Relaxed structures: W(110) on MoN(10−10) (δ-MoN structure)

The metal film is strained to fit the substrate, and the learned potential PET-MAD placed it. DFT then relaxed the substrate's upper half and the film's two nearest planes, with the rest of the film rigid.

The substrate's slab alone (32 Mo and 32 N atoms), relaxed in r2SCAN+rVV10:
64
Lattice="-5.7234 5.6299 0 -5.7234 -5.6299 0 0 0 28.3172" pbc="T T F"
N -7.148 -1.434 5.5
N -7.148 4.196 5.5
N -4.287 -1.444 5.59
N -7.145 1.383 5.604
N -1.422 1.383 5.604
N -4.287 4.186 5.59
Mo -8.536 -2.805 6.243
Mo -8.539 -0.052 6.24
Mo -5.752 -0.058 6.238
Mo -2.816 -0.052 6.24
Mo -8.536 2.825 6.243
Mo -5.752 5.572 6.238
Mo -5.762 -2.807 6.262
Mo -5.762 2.823 6.262
N -10.011 1.391 6.772
N -4.288 1.391 6.772
N -8.572 -1.468 7.829
N -2.849 -1.468 7.829
N -5.728 -1.382 7.83
N -5.728 4.248 7.83
Mo -4.334 -2.847 8.55
Mo -9.959 0.009 8.526
Mo -4.236 0.009 8.526
Mo -4.334 2.783 8.55
Mo -7.099 -2.837 8.59
Mo -7.216 0.021 8.553
Mo -1.493 0.021 8.553
Mo -7.099 2.792 8.59
N -5.723 -4.354 9.42
N -5.723 1.276 9.42
N -8.585 1.454 9.421
N -2.862 1.454 9.421
N -10.007 -1.398 10.233
N -4.283 -1.397 10.233
N -7.152 -1.392 10.27
N -1.429 -1.392 10.27
Mo -8.59 -2.795 11.129
Mo -5.706 -2.826 11.071
Mo -2.867 -2.795 11.129
Mo -5.711 -0.056 11.135
Mo -5.706 2.804 11.071
Mo -5.711 5.574 11.135
Mo -8.59 -0.028 11.152
Mo -2.866 -0.028 11.152
N -7.142 -4.224 11.838
N -4.298 -4.223 11.846
N -7.142 1.406 11.838
N -4.298 1.407 11.846
N -8.582 -1.393 12.909
N -2.858 -1.393 12.909
Mo -7.112 -2.836 13.41
Mo -4.329 -2.833 13.422
Mo -10.057 0.045 13.438
Mo -4.334 0.045 13.438
Mo -7.11 0.051 13.436
Mo -1.387 0.051 13.436
Mo -7.112 2.794 13.41
Mo -4.329 2.797 13.422
N -5.722 -1.399 14.06
N -2.857 1.45 14.083
N -8.58 1.45 14.083
N -5.722 4.231 14.06
N -5.722 -4.21 14.177
N -5.721 1.42 14.177

The strained film alone (36 W atoms), relaxed in r2SCAN+rVV10:
36
Lattice="-5.7234 5.6299 0 -5.7234 -5.6299 0 0 0 28.3172" pbc="T T F"
W -5.916 -3.978 16.555
W -8.459 -2.727 16.555
W -4.008 -2.101 16.555
W -6.552 -0.85 16.555
W -2.1 -0.225 16.555
W -9.095 0.401 16.555
W -4.644 1.026 16.555
W -7.188 2.278 16.555
W -5.28 4.154 16.555
W -6.233 -2.41 18.7
W -8.777 -1.159 18.7
W -4.326 -0.534 18.7
W -11.321 0.092 18.7
W -6.869 0.717 18.7
W -2.418 1.343 18.7
W -9.413 1.968 18.7
W -4.962 2.594 18.7
W -7.505 3.845 18.7
W -5.916 -3.974 20.924
W -8.459 -2.723 20.924
W -4.008 -2.097 20.924
W -6.552 -0.846 20.924
W -2.1 -0.221 20.924
W -9.095 0.405 20.924
W -4.644 1.03 20.924
W -7.188 2.281 20.924
W -5.28 4.158 20.924
W -6.234 -2.41 23.16
W -8.777 -1.159 23.16
W -4.326 -0.533 23.16
W -11.321 0.092 23.16
W -6.87 0.718 23.16
W -2.418 1.343 23.16
W -9.413 1.969 23.16
W -4.962 2.594 23.16
W -7.506 3.845 23.16
